Relaxed crystal structures

Sn(SCN)2 (P-1), relaxed in r2SCAN+rVV10:
{"group": "P-1", "cell": {"a": 4.826, "b": 5.678, "c": 10.231, "alpha": 100.26, "beta": 96.85, "gamma": 93.64}, "sites": [["Sn", "2i", 0.1781, 0.1991, 0.2446], ["C", "2i", 0.1846, 0.3992, 0.8719], ["C", "2i", 0.2025, 0.748, 0.4998], ["N", "2i", 0.0807, 0.7738, 0.5934], ["N", "2i", 0.1403, 0.5905, 0.8498], ["S", "2i", 0.2619, 0.14, 0.9038], ["S", "2i", 0.3826, 0.7174, 0.3753]]}

Hf5Sn2S12 (C2/m), relaxed in r2SCAN+rVV10:
{"group": "C2/m", "cell": {"a": 13.696, "b": 3.658, "c": 17.866, "beta": 94.33}, "sites": [["Hf", "2a", 0, 0, 0], ["Hf", "4i", 0.6274, 0, 0.1536], ["Hf", "4i", 0.2574, 0, 0.3071], ["Sn", "4i", 0.8897, 0, 0.4589], ["S", "4i", 0.4548, 0, 0.0904], ["S", "4i", 0.1726, 0, 0.0631], ["S", "4i", 0.0835, 0, 0.2439], ["S", "4i", 0.8002, 0, 0.2168], ["S", "4i", 0.7098, 0, 0.3986], ["S", "4i", 0.4318, 0, 0.3655]]}

Hf5Sn2S12 (C2/m), relaxed in r2SCAN+rVV10:
{"group": "C2/m", "cell": {"a": 40.927, "b": 3.663, "c": 6.004, "beta": 96.99}, "sites": [["Hf", "2a", 0, 0, 0], ["Hf", "4i", 0.5772, 0, 0.0612], ["Hf", "4i", 0.1544, 0, 0.1122], ["Sn", "4i", 0.7322, 0, 0.1874], ["S", "4i", 0.5254, 0, 0.781], ["S", "4i", 0.0519, 0, 0.28], ["S", "4i", 0.1022, 0, 0.8395], ["S", "4i", 0.6295, 0, 0.3354], ["S", "4i", 0.6797, 0, 0.8939], ["S", "4i", 0.2059, 0, 0.4074]]}

SnTa4Te4 (P4/mcc), relaxed in r2SCAN+rVV10:
{"group": "P4/mcc", "cell": {"a": 10.567, "c": 4.993}, "sites": [["Sn", "2a", 0, 0, 0.25], ["Ta", "8m", 0.217, 0.0892, 0], ["Te", "8m", 0.1457, 0.3501, 0]]}
